Relaxed structures from a DFT study of these cases:
- a 2-atom Sb cluster on a free monolayer of MoS2, with one top S in 16 missing
- a single Sb adatom on a free monolayer of MoS2, with one top S in 16 missing
- a 3-atom Sb cluster on a free monolayer of MoS2, with one top S in 16 missing
- a 4-atom Sb cluster on a free monolayer of MoS2, with one top S in 16 missing
- a 5-atom Sb cluster on a free monolayer of MoS2, with one top S in 16 missing
- a 6-atom Sb cluster on a free monolayer of MoS2, with one top S in 16 missing

They can include metastable forms and reference structures, such as a clean host or a free molecule. Learned potentials proposed many of the starting structures, and made any amorphous part.

A slab (Mo16S31Sb4, net moment 2 μB), relaxed in r2SCAN+rVV10 with the first atom held:
51
Lattice="12.6927 0 0 -6.3464 10.9922 0 0 0 21.7" pbc="T T F"
S 1.587 0.916 2.052
S 6.337 9.138 2.024
S 4.76 0.895 2.117
S 7.932 0.887 2.135
S 11.084 0.861 2.1
S -0.02 3.646 2.104
S 3.167 3.64 2.107
S 6.339 3.631 2.118
S 9.509 3.622 2.123
S -1.605 6.393 2.113
S 1.568 6.395 2.104
S 4.736 6.368 2.052
S 7.932 6.372 2.086
S -3.164 9.137 2.085
S 0.006 9.147 2.122
S 3.185 9.163 2.099
Mo -0.014 1.791 3.638
Mo 3.177 7.317 3.638
Mo 6.292 7.327 3.555
Mo 4.82 10.012 3.636
Mo -4.809 10.08 3.556
Mo 3.159 1.805 3.659
Mo 6.34 1.807 3.682
Mo 9.521 1.79 3.684
Mo 7.919 4.544 3.668
Mo -1.601 4.556 3.668
Mo 1.577 4.557 3.658
Mo 4.751 4.562 3.661
Mo -3.194 7.312 3.656
Mo -0.011 7.309 3.667
Mo -1.587 10.063 3.667
Mo 1.599 10.052 3.684
S 1.531 0.84 5.184
S 11.151 0.828 5.211
S 4.741 0.897 5.227
S 7.935 0.886 5.245
S -0.01 3.626 5.206
S 3.16 3.642 5.216
S 6.329 3.645 5.228
S 9.514 3.638 5.235
S -1.602 6.393 5.219
S 1.59 6.396 5.205
S 7.837 6.449 5.152
S 4.774 6.456 5.184
S -0.005 9.135 5.235
S 3.246 9.122 5.211
S -3.277 9.181 5.152
Sb 6.476 9.055 7.716
Sb 7.299 6.372 7.798
Sb -3.482 9.681 7.803
Sb -2.934 7.157 8.824

A slab (Mo16S31Sb4, net moment 2 μB), relaxed in r2SCAN+rVV10 with the first atom held:
51
Lattice="12.6927 0 0 -6.3464 10.9922 0 0 0 21.7" pbc="T T F"
S 1.587 0.916 2.052
S 4.739 6.375 2.05
S -3.189 9.146 2.05
S 6.335 9.14 2.013
S 4.742 0.9 2.102
S 7.912 0.897 2.107
S 11.074 0.869 2.069
S -0.03 3.65 2.071
S 3.165 3.638 2.119
S 6.324 3.645 2.106
S 9.485 3.636 2.089
S -1.62 6.403 2.078
S 1.56 6.395 2.083
S 7.904 6.387 2.059
S -0.012 9.148 2.091
S 3.172 9.158 2.071
Mo -0.029 1.8 3.612
Mo -1.621 4.566 3.628
Mo 1.548 4.566 3.64
Mo 7.908 4.571 3.646
Mo -3.219 7.32 3.624
Mo -0.027 7.312 3.639
Mo 3.17 7.314 3.622
Mo 6.286 7.341 3.561
Mo 4.803 10.011 3.6
Mo -4.811 10.07 3.552
Mo -1.612 10.052 3.637
Mo 3.156 1.792 3.667
Mo 6.327 1.814 3.66
Mo 9.506 1.802 3.65
Mo 4.756 4.582 3.661
Mo 1.582 10.055 3.652
S 1.506 0.827 5.163
S 11.129 0.831 5.182
S 4.753 0.869 5.207
S 7.925 0.89 5.214
S -0.05 3.637 5.166
S 3.147 3.655 5.18
S 6.338 3.658 5.22
S 9.502 3.652 5.202
S -1.631 6.402 5.183
S 1.567 6.406 5.189
S 4.77 6.477 5.189
S 7.854 6.465 5.163
S -0.022 9.134 5.202
S 3.234 9.127 5.183
S -3.277 9.15 5.159
Sb 3.389 3.989 7.833
Sb 1.242 0.809 7.91
Sb 0.771 3.461 8.648
Sb 3.861 1.369 8.674

A slab (Mo16S31Sb4), relaxed in r2SCAN+rVV10 with the first atom held:
51
Lattice="12.6927 0 0 -6.3464 10.9922 0 0 0 21.7" pbc="T T F"
S 1.587 0.916 2.052
S 4.763 0.909 2.037
S 7.936 0.907 2.035
S 11.11 0.918 2.045
S 0.004 3.659 2.038
S 3.172 3.66 2.038
S 6.348 3.657 2.036
S 9.525 3.659 2.032
S -1.583 6.406 2.039
S 1.595 6.408 2.046
S 7.943 6.401 2.046
S 0.005 9.15 2.036
S 4.756 6.406 2.055
S -3.167 9.147 2.054
S 3.175 9.145 2.054
S 6.356 9.157 2.162
Mo -0.005 1.84 3.603
Mo 3.183 1.835 3.597
Mo 6.353 1.825 3.59
Mo 9.519 1.834 3.592
Mo -1.58 4.574 3.594
Mo 1.589 4.574 3.598
Mo 4.759 4.565 3.598
Mo 7.943 4.562 3.593
Mo -3.163 7.305 3.604
Mo 0.004 7.319 3.597
Mo 3.171 7.316 3.617
Mo 6.358 7.258 3.63
Mo -4.703 10.101 3.641
Mo -1.569 10.068 3.596
Mo 1.583 10.067 3.595
Mo 4.714 10.107 3.629
S 7.933 0.913 5.148
S 6.354 3.649 5.149
S 4.775 0.913 5.15
S 11.09 0.949 5.174
S 1.594 0.963 5.16
S 0 3.67 5.158
S 3.174 3.66 5.157
S 9.525 3.657 5.151
S -1.574 6.396 5.157
S 1.58 6.4 5.161
S 4.745 6.374 5.175
S 7.96 6.367 5.174
S -3.122 9.133 5.159
S 0.008 9.15 5.156
S 3.142 9.154 5.175
Sb 6.343 9.15 5.539
Sb 1.809 0.731 8.401
Sb 6.684 9.328 8.361
Sb -3.198 9.434 8.389

A slab (Mo16S31Sb4), relaxed in r2SCAN+rVV10 with the first atom held:
51
Lattice="12.6927 0 0 -6.3464 10.9922 0 0 0 21.7" pbc="T T F"
S 1.587 0.916 2.052
S 11.076 0.926 2.044
S 3.165 9.195 2.046
S 6.331 9.177 2.016
S 4.749 0.935 2.097
S 7.916 0.937 2.093
S -0.011 3.683 2.075
S 3.167 3.675 2.087
S 6.334 3.677 2.097
S 9.498 3.679 2.088
S -1.601 6.432 2.08
S 1.576 6.431 2.076
S 4.771 6.426 2.054
S 7.897 6.427 2.056
S -3.195 9.197 2.053
S -0.013 9.184 2.086
Mo -0.011 1.823 3.604
Mo 3.155 1.839 3.641
Mo 9.509 1.844 3.64
Mo -1.603 4.595 3.634
Mo 1.579 4.596 3.632
Mo 4.752 4.603 3.638
Mo 7.914 4.607 3.643
Mo -3.21 7.361 3.614
Mo -0.011 7.35 3.635
Mo 3.19 7.356 3.605
Mo 6.339 7.394 3.579
Mo -4.813 10.063 3.573
Mo -1.611 10.093 3.64
Mo 1.582 10.097 3.636
Mo 4.783 10.082 3.568
Mo 6.332 1.849 3.655
S 11.133 0.875 5.147
S 3.239 9.184 5.14
S 1.53 0.866 5.167
S 4.735 0.927 5.204
S 7.927 0.927 5.204
S -0.011 3.661 5.174
S 3.157 3.682 5.196
S 6.331 3.692 5.205
S 9.51 3.685 5.197
S -1.615 6.439 5.175
S 1.595 6.44 5.177
S 4.782 6.489 5.163
S 7.888 6.496 5.168
S -3.261 9.174 5.167
S -0.012 9.176 5.195
Sb 6.324 9.083 7.512
Sb 2.651 9.761 8.255
Sb 11.282 0.331 8.389
Sb 4.351 7.624 8.794

A slab (Mo16S31Sb4), relaxed in r2SCAN+rVV10 with the first atom held:
51
Lattice="12.6927 0 0 -6.3464 10.9922 0 0 0 21.7" pbc="T T F"
S 1.587 0.916 2.052
S 4.759 0.905 2.043
S 7.932 0.905 2.044
S -0.002 3.661 2.046
S 3.168 3.659 2.043
S 6.345 3.656 2.045
S 9.519 3.659 2.044
S 1.583 6.403 2.048
S -0.003 9.146 2.044
S 11.11 0.908 2.067
S -1.598 6.407 2.058
S 4.754 6.4 2.06
S 7.932 6.407 2.07
S -3.177 9.143 2.067
S 3.17 9.141 2.062
S 6.336 9.151 2.171
Mo 0.018 1.841 3.608
Mo 3.178 1.832 3.602
Mo 6.344 1.822 3.597
Mo 9.508 1.836 3.602
Mo -1.587 4.571 3.607
Mo 1.583 4.574 3.604
Mo 4.753 4.562 3.605
Mo 7.936 4.563 3.605
Mo -3.172 7.315 3.63
Mo -0.002 7.316 3.606
Mo 3.165 7.303 3.614
Mo 6.334 7.263 3.648
Mo -4.72 10.106 3.639
Mo -1.579 10.066 3.603
Mo 1.576 10.063 3.603
Mo 4.708 10.083 3.653
S 11.104 0.947 5.142
S 1.606 0.948 5.183
S 4.764 0.91 5.155
S 7.921 0.909 5.156
S 6.343 3.647 5.157
S 0.002 3.669 5.165
S 3.17 3.655 5.16
S 9.517 3.658 5.166
S -1.58 6.398 5.17
S 1.575 6.396 5.165
S 4.729 6.365 5.188
S 7.945 6.369 5.186
S -0.004 9.149 5.164
S 3.122 9.126 5.178
S -3.144 9.156 5.182
Sb 6.358 9.147 5.591
Sb 10.987 1.274 7.957
Sb 6.019 9.86 8.409
Sb 3.262 10.044 8.574

A slab (Mo16S31Sb4), relaxed in r2SCAN+rVV10 with the first atom held:
51
Lattice="12.6927 0 0 -6.3464 10.9922 0 0 0 21.7" pbc="T T F"
S 1.587 0.916 2.052
S 4.765 0.911 2.032
S 7.939 0.91 2.031
S 11.113 0.917 2.044
S 0.007 3.661 2.035
S 3.177 3.661 2.033
S 6.351 3.661 2.031
S 9.528 3.661 2.029
S -1.578 6.407 2.035
S 1.601 6.412 2.045
S 7.944 6.404 2.044
S 0.007 9.151 2.032
S 4.761 6.411 2.056
S -3.166 9.149 2.052
S 3.182 9.148 2.055
S 6.359 9.158 2.163
Mo -0.007 1.842 3.599
Mo 3.185 1.839 3.59
Mo 6.354 1.828 3.584
Mo 9.52 1.837 3.588
Mo -1.579 4.577 3.589
Mo 1.591 4.577 3.593
Mo 4.761 4.567 3.591
Mo 7.944 4.566 3.589
Mo -3.161 7.305 3.598
Mo 0.006 7.322 3.594
Mo 3.174 7.322 3.617
Mo 6.363 7.264 3.632
Mo -4.704 10.101 3.64
Mo -1.568 10.071 3.59
Mo 1.584 10.072 3.59
Mo 4.719 10.111 3.631
S 4.776 0.917 5.143
S 7.934 0.916 5.142
S 6.354 3.651 5.142
S 9.527 3.66 5.145
S 1.597 0.962 5.151
S 11.092 0.954 5.171
S 0.003 3.673 5.152
S 3.178 3.664 5.151
S -1.57 6.398 5.152
S 1.583 6.402 5.156
S 4.751 6.374 5.171
S 7.966 6.369 5.172
S -3.122 9.133 5.15
S 0.01 9.153 5.151
S 3.143 9.159 5.171
Sb 6.344 9.151 5.558
Sb 1.959 0.813 8.301
Sb -3.05 9.504 8.277
Sb 6.845 9.417 8.383

A slab (Mo16S31Sb4), relaxed in PBEsol with the first atom held:
51
Lattice="12.6927 0 0 -6.3464 10.9922 0 0 0 21.7" pbc="T T F"
S 1.587 0.916 2.052
S 4.76 0.912 2.033
S 7.938 0.914 2.035
S 0 3.663 2.036
S 3.171 3.663 2.029
S 6.349 3.663 2.03
S 9.526 3.664 2.033
S -1.594 6.418 2.046
S 1.586 6.412 2.036
S 4.753 6.406 2.043
S 0 9.156 2.036
S 11.115 0.916 2.06
S 7.94 6.417 2.055
S -3.178 9.157 2.062
S 3.18 9.158 2.065
S 6.341 9.168 2.172
Mo 0.013 1.846 3.596
Mo 3.18 1.84 3.583
Mo 6.346 1.832 3.576
Mo 9.518 1.842 3.586
Mo -1.583 4.581 3.586
Mo 1.586 4.58 3.581
Mo 4.755 4.568 3.58
Mo 7.939 4.571 3.582
Mo -3.168 7.326 3.612
Mo 0.002 7.326 3.588
Mo 3.169 7.303 3.593
Mo 6.333 7.266 3.618
Mo -4.715 10.114 3.635
Mo -1.576 10.076 3.587
Mo 1.572 10.078 3.588
Mo 4.719 10.111 3.648
S 4.766 0.923 5.128
S 7.923 0.924 5.13
S 0.005 3.68 5.137
S 3.173 3.664 5.13
S 6.346 3.656 5.125
S 9.522 3.669 5.136
S -1.576 6.405 5.141
S 1.577 6.398 5.137
S 3.133 9.141 5.13
S -0.003 9.155 5.139
S 1.609 0.962 5.162
S 11.107 0.977 5.153
S 4.736 6.369 5.154
S 7.947 6.378 5.153
S -3.133 9.162 5.16
Sb 6.364 9.134 5.574
Sb 2.783 9.475 7.953
Sb 10.692 0.622 8.395
Sb 5.535 9.117 8.359

A slab (Mo16S31Sb4), relaxed in rev-vdW-DF2 with the first atom held:
51
Lattice="12.6927 0 0 -6.3464 10.9922 0 0 0 21.7" pbc="T T F"
S 1.587 0.916 2.052
S 4.758 0.912 2.031
S 7.938 0.916 2.03
S 0 3.662 2.038
S 3.168 3.661 2.03
S 6.35 3.664 2.029
S 9.526 3.663 2.034
S -1.592 6.414 2.045
S 1.584 6.409 2.035
S 4.753 6.407 2.042
S -0.003 9.153 2.03
S 11.115 0.916 2.057
S 7.94 6.415 2.054
S -3.178 9.158 2.058
S 3.18 9.152 2.056
S 6.343 9.167 2.164
Mo 0.012 1.843 3.615
Mo 3.18 1.839 3.604
Mo 6.346 1.832 3.593
Mo 9.519 1.839 3.606
Mo -1.584 4.58 3.607
Mo 1.585 4.579 3.603
Mo 4.756 4.568 3.597
Mo 7.939 4.57 3.602
Mo -3.167 7.325 3.627
Mo 0.001 7.324 3.606
Mo 3.167 7.302 3.611
Mo 6.335 7.272 3.638
Mo -1.577 10.076 3.603
Mo 1.571 10.077 3.596
Mo -4.718 10.111 3.651
Mo 4.723 10.107 3.66
S 4.768 0.92 5.166
S 7.923 0.92 5.163
S 1.607 0.959 5.2
S 11.106 0.971 5.193
S 0.003 3.675 5.178
S 3.174 3.664 5.169
S 6.345 3.655 5.163
S 9.522 3.667 5.176
S -1.577 6.406 5.18
S 1.576 6.399 5.176
S 4.737 6.369 5.192
S 7.949 6.38 5.191
S 3.132 9.14 5.153
S -3.132 9.159 5.195
S -0.002 9.157 5.173
Sb 6.358 9.138 5.616
Sb 2.7 9.291 7.992
Sb 5.488 9.038 8.431
Sb 10.521 0.504 8.55

A slab (Mo16S31Sb4), relaxed in PBEsol with the first atom held:
51
Lattice="12.6927 0 0 -6.3464 10.9922 0 0 0 21.7" pbc="T T F"
S 1.587 0.916 2.052
S 4.762 0.906 2.044
S 0 3.663 2.047
S 3.171 3.662 2.041
S 6.349 3.658 2.046
S 9.523 3.659 2.049
S 7.936 0.904 2.052
S 11.111 0.905 2.078
S -1.594 6.408 2.059
S 1.586 6.407 2.052
S 4.756 6.404 2.063
S 7.932 6.409 2.07
S -3.175 9.145 2.066
S 0.003 9.147 2.05
S 3.174 9.146 2.074
S 6.334 9.153 2.176
Mo 0.02 1.845 3.602
Mo 3.179 1.835 3.589
Mo 6.345 1.825 3.591
Mo 9.509 1.839 3.602
Mo -1.585 4.574 3.601
Mo 1.586 4.575 3.595
Mo 4.754 4.563 3.595
Mo 7.937 4.566 3.599
Mo -3.17 7.317 3.62
Mo -0.001 7.318 3.602
Mo 3.165 7.306 3.611
Mo 6.335 7.263 3.639
Mo -4.718 10.109 3.627
Mo -1.578 10.068 3.595
Mo 1.577 10.065 3.606
Mo 4.708 10.085 3.657
S 4.763 0.914 5.137
S 7.92 0.913 5.145
S 11.112 0.953 5.128
S 6.342 3.65 5.141
S 3.172 3.656 5.141
S 1.609 0.948 5.164
S 0.007 3.674 5.15
S 9.52 3.664 5.153
S -1.579 6.4 5.154
S 1.576 6.394 5.151
S 4.732 6.366 5.17
S 7.95 6.374 5.169
S -0.007 9.149 5.151
S 3.123 9.125 5.178
S -3.143 9.156 5.163
Sb 6.37 9.145 5.581
Sb 10.912 1.251 7.893
Sb 5.965 9.86 8.373
Sb 3.204 9.991 8.45

A slab (Mo16S31Sb4), relaxed in rev-vdW-DF2 with the first atom held:
51
Lattice="12.6927 0 0 -6.3464 10.9922 0 0 0 21.7" pbc="T T F"
S 1.587 0.916 2.052
S 4.759 0.909 2.038
S 7.934 0.909 2.038
S -0.001 3.664 2.042
S 3.171 3.663 2.037
S 6.347 3.663 2.038
S 9.522 3.664 2.039
S 1.585 6.409 2.044
S 0 9.151 2.042
S 11.114 0.909 2.066
S -1.595 6.413 2.053
S 4.757 6.408 2.056
S 7.932 6.415 2.066
S 3.177 9.149 2.063
S -3.178 9.15 2.066
S 6.339 9.158 2.171
Mo 0.018 1.846 3.617
Mo 3.179 1.837 3.607
Mo 6.344 1.829 3.6
Mo 9.51 1.841 3.607
Mo -1.585 4.577 3.613
Mo 1.585 4.579 3.609
Mo 4.755 4.567 3.609
Mo 7.936 4.568 3.61
Mo -3.17 7.321 3.637
Mo -0.001 7.322 3.614
Mo 3.167 7.307 3.62
Mo -1.577 10.072 3.61
Mo 1.577 10.069 3.611
Mo 6.333 7.272 3.656
Mo -4.722 10.111 3.652
Mo 4.715 10.089 3.668
S 4.766 0.917 5.172
S 7.92 0.918 5.17
S 1.608 0.955 5.203
S 11.105 0.958 5.164
S 0.005 3.677 5.183
S 3.172 3.661 5.176
S 6.344 3.652 5.172
S 9.519 3.664 5.181
S -1.578 6.403 5.188
S 1.576 6.399 5.183
S 4.73 6.369 5.205
S 7.948 6.374 5.202
S 3.124 9.13 5.195
S -3.139 9.16 5.2
S -0.003 9.154 5.183
Sb 6.369 9.145 5.633
Sb 10.795 1.241 8.036
Sb 3.049 9.944 8.431
Sb 5.834 9.817 8.486

A slab (Mo16S31Sb5, net moment 1 μB), relaxed in r2SCAN+rVV10 with the first atom held:
52
Lattice="12.6927 0 0 -6.3464 10.9922 0 0 0 21.7" pbc="T T F"
S 1.587 0.916 2.052
S 7.893 6.41 2.048
S -3.195 9.195 2.047
S 6.327 9.168 1.993
S 4.745 0.932 2.113
S 7.912 0.932 2.114
S 11.07 0.912 2.057
S -0.016 3.674 2.083
S 3.166 3.667 2.103
S 6.328 3.669 2.113
S 9.493 3.668 2.101
S -1.602 6.422 2.073
S 1.571 6.422 2.08
S 4.764 6.41 2.053
S -0.016 9.183 2.098
S 3.163 9.198 2.054
Mo -0.017 1.811 3.611
Mo -1.605 4.59 3.641
Mo 1.573 4.589 3.644
Mo -0.017 7.343 3.639
Mo -3.22 7.352 3.597
Mo 3.188 7.356 3.604
Mo 6.329 7.389 3.564
Mo -4.829 10.058 3.56
Mo 4.798 10.056 3.57
Mo 3.148 1.83 3.658
Mo 6.328 1.843 3.674
Mo 9.511 1.832 3.657
Mo 4.75 4.603 3.657
Mo 7.909 4.603 3.653
Mo -1.617 10.087 3.651
Mo 1.583 10.088 3.654
S 1.515 0.839 5.157
S 11.139 0.849 5.165
S 4.731 0.916 5.225
S 7.926 0.919 5.223
S -0.017 3.652 5.188
S 3.153 3.678 5.211
S 6.33 3.689 5.223
S 9.507 3.683 5.209
S -1.631 6.44 5.17
S 1.596 6.44 5.174
S 4.788 6.509 5.168
S 7.876 6.505 5.165
S -3.284 9.161 5.159
S -0.02 9.164 5.207
S 3.247 9.165 5.164
Sb 1.464 1.696 8.398
Sb -0.185 5.874 8.357
Sb 11.49 1.534 8.495
Sb -2.215 4.121 8.59
Sb 2.073 4.377 8.599

A slab (Mo16S31Sb5, net moment 1 μB), relaxed in r2SCAN+rVV10 with the first atom held:
52
Lattice="12.6927 0 0 -6.3464 10.9922 0 0 0 21.7" pbc="T T F"
S 1.587 0.916 2.052
S 6.33 9.176 2.011
S 4.749 0.935 2.103
S 7.908 0.936 2.105
S 11.069 0.916 2.051
S -0.017 3.681 2.079
S 3.165 3.68 2.09
S 6.33 3.674 2.107
S 9.493 3.677 2.097
S -1.605 6.429 2.083
S 1.572 6.43 2.08
S 4.77 6.426 2.058
S 7.893 6.425 2.06
S -3.196 9.199 2.057
S -0.016 9.19 2.098
S 3.16 9.201 2.053
Mo -0.014 1.816 3.603
Mo 3.15 1.842 3.642
Mo 9.507 1.837 3.649
Mo -1.605 4.593 3.641
Mo 1.574 4.596 3.638
Mo 4.748 4.607 3.648
Mo -0.014 7.349 3.639
Mo -3.214 7.36 3.616
Mo 3.187 7.36 3.608
Mo 6.335 7.4 3.581
Mo -4.819 10.065 3.575
Mo 4.787 10.068 3.574
Mo 6.327 1.848 3.668
Mo 7.91 4.606 3.652
Mo -1.615 10.095 3.651
Mo 1.583 10.095 3.652
S 1.523 0.859 5.166
S 4.723 0.929 5.208
S 7.927 0.928 5.221
S 11.135 0.863 5.16
S -0.015 3.654 5.178
S 3.153 3.683 5.201
S 6.325 3.696 5.214
S 9.507 3.682 5.206
S -1.619 6.439 5.182
S 1.592 6.441 5.179
S 4.785 6.508 5.17
S 7.88 6.505 5.175
S -3.275 9.173 5.174
S -0.016 9.171 5.207
S 3.245 9.172 5.16
Sb 1.98 9.63 8.446
Sb -0.502 10.915 8.442
Sb 10.252 0.509 8.483
Sb 6.266 2.564 8.6
Sb 8.969 2.901 8.843

A slab (Mo16S31Sb5, net moment 1 μB), relaxed in r2SCAN+rVV10 with the first atom held:
52
Lattice="12.6927 0 0 -6.3464 10.9922 0 0 0 21.7" pbc="T T F"
S 1.587 0.916 2.052
S 6.328 9.165 2.022
S 4.742 0.925 2.114
S 7.908 0.924 2.112
S 11.071 0.91 2.056
S -0.021 3.671 2.095
S 3.164 3.672 2.109
S 6.325 3.672 2.118
S 9.49 3.669 2.11
S -1.607 6.417 2.101
S 1.569 6.418 2.099
S 4.768 6.419 2.082
S 7.886 6.418 2.081
S -3.188 9.179 2.061
S -0.02 9.174 2.11
S 3.151 9.184 2.066
Mo -0.016 1.802 3.613
Mo -3.218 7.347 3.632
Mo 3.18 7.344 3.63
Mo 6.33 7.398 3.607
Mo -4.811 10.062 3.565
Mo 4.779 10.06 3.576
Mo 3.147 1.831 3.657
Mo 6.324 1.841 3.671
Mo 9.504 1.827 3.656
Mo -1.61 4.581 3.657
Mo 1.571 4.582 3.654
Mo 4.747 4.596 3.667
Mo 7.905 4.596 3.665
Mo -0.018 7.339 3.657
Mo -1.618 10.083 3.66
Mo 1.572 10.086 3.662
S 1.52 0.842 5.159
S 11.129 0.846 5.169
S 4.728 0.917 5.224
S 7.921 0.923 5.217
S -0.019 3.637 5.193
S 3.149 3.67 5.218
S 6.326 3.681 5.23
S 9.503 3.667 5.218
S -1.623 6.427 5.198
S 1.586 6.426 5.198
S 4.778 6.487 5.194
S 7.881 6.488 5.191
S -3.279 9.168 5.176
S -0.024 9.164 5.221
S 3.238 9.169 5.159
Sb 6.269 9.015 7.732
Sb 3.53 9.086 8.105
Sb 0.813 0.485 8.297
Sb 9.073 0.686 8.539
Sb 11.322 2.144 8.741

A slab (Mo16S31Sb5, net moment 1 μB), relaxed in r2SCAN+rVV10 with the first atom held:
52
Lattice="12.6927 0 0 -6.3464 10.9922 0 0 0 21.7" pbc="T T F"
S 1.587 0.916 2.052
S 11.074 0.921 2.047
S 3.158 9.195 2.048
S 6.332 9.176 2.006
S 4.745 0.933 2.099
S 7.913 0.934 2.097
S -0.017 3.68 2.079
S 3.164 3.677 2.091
S 6.33 3.678 2.099
S 9.494 3.677 2.092
S -1.608 6.431 2.083
S 1.57 6.428 2.079
S 4.766 6.423 2.051
S 7.894 6.426 2.057
S -3.198 9.197 2.057
S -0.019 9.185 2.093
Mo -0.012 1.817 3.608
Mo 3.152 1.84 3.644
Mo 9.506 1.839 3.643
Mo -1.608 4.594 3.637
Mo 1.575 4.593 3.636
Mo 4.749 4.606 3.644
Mo 7.909 4.607 3.646
Mo -0.017 7.349 3.637
Mo -3.218 7.361 3.616
Mo 3.185 7.356 3.608
Mo 6.324 7.397 3.573
Mo -4.823 10.072 3.574
Mo -1.616 10.094 3.647
Mo 1.578 10.094 3.643
Mo 4.787 10.068 3.558
Mo 6.327 1.85 3.656
S 1.527 0.865 5.166
S 4.733 0.928 5.21
S 7.921 0.93 5.204
S 11.135 0.86 5.155
S -0.016 3.656 5.178
S 3.154 3.682 5.2
S 6.329 3.692 5.21
S 9.505 3.683 5.202
S -1.622 6.439 5.179
S 1.591 6.439 5.178
S 4.781 6.5 5.166
S 7.874 6.501 5.166
S -3.273 9.177 5.167
S -0.019 9.173 5.202
S 3.243 9.172 5.153
Sb 6.249 9.236 7.884
Sb 3.729 8.246 8.114
Sb -0.356 0.922 8.21
Sb 1.964 10.299 8.782
Sb 9.711 1.555 8.868

A slab (Mo16S31Sb5, net moment 1 μB), relaxed in r2SCAN+rVV10 with the first atom held:
52
Lattice="12.6927 0 0 -6.3464 10.9922 0 0 0 21.7" pbc="T T F"
S 1.587 0.916 2.052
S 4.761 0.913 2.026
S 7.939 0.91 2.019
S 11.122 0.915 2.034
S 0.005 3.659 2.038
S 3.173 3.662 2.034
S 6.347 3.662 2.026
S 9.53 3.663 2.021
S -1.592 6.413 2.039
S 1.592 6.407 2.038
S 0.004 9.149 2.021
S 3.18 9.144 2.034
S 4.758 6.408 2.052
S 7.932 6.414 2.053
S -3.177 9.157 2.053
S 6.362 9.149 2.156
Mo 0.01 1.838 3.605
Mo 3.181 1.835 3.592
Mo 6.352 1.827 3.577
Mo 9.522 1.833 3.576
Mo -1.583 4.577 3.588
Mo 1.587 4.578 3.593
Mo 4.759 4.568 3.592
Mo 7.943 4.561 3.581
Mo -3.167 7.322 3.607
Mo 0.002 7.324 3.588
Mo 3.171 7.313 3.605
Mo 6.336 7.272 3.644
Mo -4.718 10.11 3.644
Mo -1.567 10.074 3.581
Mo 1.585 10.071 3.576
Mo 4.731 10.091 3.601
S 4.776 0.915 5.137
S 7.936 0.912 5.13
S 11.097 0.931 5.139
S 6.353 3.647 5.137
S 3.175 3.661 5.148
S 9.526 3.653 5.138
S 0.011 9.157 5.138
S 3.154 9.158 5.139
S 1.606 0.957 5.179
S 0.001 3.672 5.151
S -1.578 6.405 5.152
S 1.578 6.405 5.151
S 4.732 6.372 5.179
S 7.949 6.363 5.151
S -3.124 9.168 5.151
Sb 6.395 9.13 5.672
Sb -4.588 8.138 7.903
Sb 4.84 10.032 7.958
Sb 5.772 7.844 9.495
Sb -5.493 10.306 9.499

A slab (Mo16S31Sb5, net moment 1 μB), relaxed in PBEsol with the first atom held:
52
Lattice="12.6927 0 0 -6.3464 10.9922 0 0 0 21.7" pbc="T T F"
S 1.587 0.916 2.052
S 6.322 9.161 2.048
S 4.737 0.924 2.114
S 7.904 0.921 2.113
S 11.066 0.904 2.057
S -0.024 3.663 2.094
S 3.16 3.667 2.109
S 6.321 3.667 2.119
S 9.484 3.663 2.109
S -1.612 6.411 2.098
S 1.566 6.41 2.097
S 4.771 6.416 2.091
S 7.875 6.414 2.091
S -3.188 9.17 2.058
S -0.025 9.167 2.103
S 3.145 9.181 2.069
Mo -0.019 1.794 3.606
Mo 9.501 1.822 3.649
Mo -1.614 4.575 3.644
Mo 1.566 4.576 3.646
Mo -3.222 7.339 3.625
Mo -0.022 7.332 3.645
Mo 3.175 7.337 3.623
Mo 6.326 7.388 3.62
Mo -4.799 10.065 3.557
Mo -1.62 10.076 3.647
Mo 4.761 10.06 3.578
Mo 3.143 1.83 3.653
Mo 6.32 1.837 3.665
Mo 4.741 4.591 3.661
Mo 7.902 4.588 3.659
Mo 1.562 10.079 3.653
S 1.517 0.838 5.149
S 3.217 9.163 5.144
S 11.119 0.847 5.16
S 4.726 0.909 5.205
S 7.92 0.916 5.205
S -0.026 3.629 5.176
S 3.144 3.666 5.202
S 6.321 3.676 5.214
S 9.503 3.662 5.202
S -1.626 6.419 5.179
S 1.58 6.421 5.181
S 4.765 6.471 5.187
S 7.886 6.471 5.182
S -3.271 9.163 5.157
S -0.033 9.157 5.199
Sb 6.321 9.008 7.382
Sb 3.623 9.043 7.902
Sb 0.835 0.48 8.077
Sb 9.117 0.663 8.296
Sb 11.349 2.128 8.512

A slab (Mo16S31Sb5, net moment 1 μB), relaxed in rev-vdW-DF2 with the first atom held:
52
Lattice="12.6927 0 0 -6.3464 10.9922 0 0 0 21.7" pbc="T T F"
S 1.587 0.916 2.052
S 6.33 9.165 2.015
S 4.74 0.926 2.114
S 7.907 0.926 2.11
S 11.07 0.914 2.05
S -0.022 3.671 2.092
S 3.162 3.671 2.107
S 6.323 3.67 2.116
S 9.489 3.668 2.107
S -1.609 6.417 2.1
S 1.568 6.418 2.097
S 4.764 6.419 2.08
S 7.886 6.417 2.079
S -3.19 9.178 2.06
S -0.024 9.172 2.105
S 3.146 9.18 2.059
Mo -0.017 1.802 3.623
Mo -3.22 7.346 3.643
Mo 3.178 7.344 3.641
Mo 6.327 7.398 3.613
Mo -4.812 10.061 3.576
Mo 4.775 10.058 3.575
Mo 3.146 1.833 3.669
Mo 6.323 1.842 3.682
Mo 9.505 1.827 3.665
Mo -1.612 4.581 3.665
Mo 1.569 4.582 3.662
Mo 4.744 4.597 3.675
Mo 7.904 4.595 3.673
Mo -0.02 7.338 3.666
Mo -1.619 10.082 3.669
Mo 1.569 10.084 3.667
S 1.52 0.844 5.184
S 11.128 0.839 5.187
S 4.727 0.916 5.245
S 7.922 0.919 5.238
S -0.02 3.637 5.214
S 3.147 3.671 5.239
S 9.501 3.668 5.239
S -1.625 6.426 5.22
S 1.584 6.425 5.22
S 4.778 6.485 5.215
S 7.877 6.486 5.211
S -3.277 9.167 5.197
S -0.025 9.165 5.24
S 3.235 9.174 5.177
S 6.324 3.683 5.25
Sb 6.287 9.048 7.7
Sb 3.54 9.075 8.08
Sb 0.785 0.579 8.27
Sb 9.017 0.734 8.45
Sb 11.246 2.258 8.585
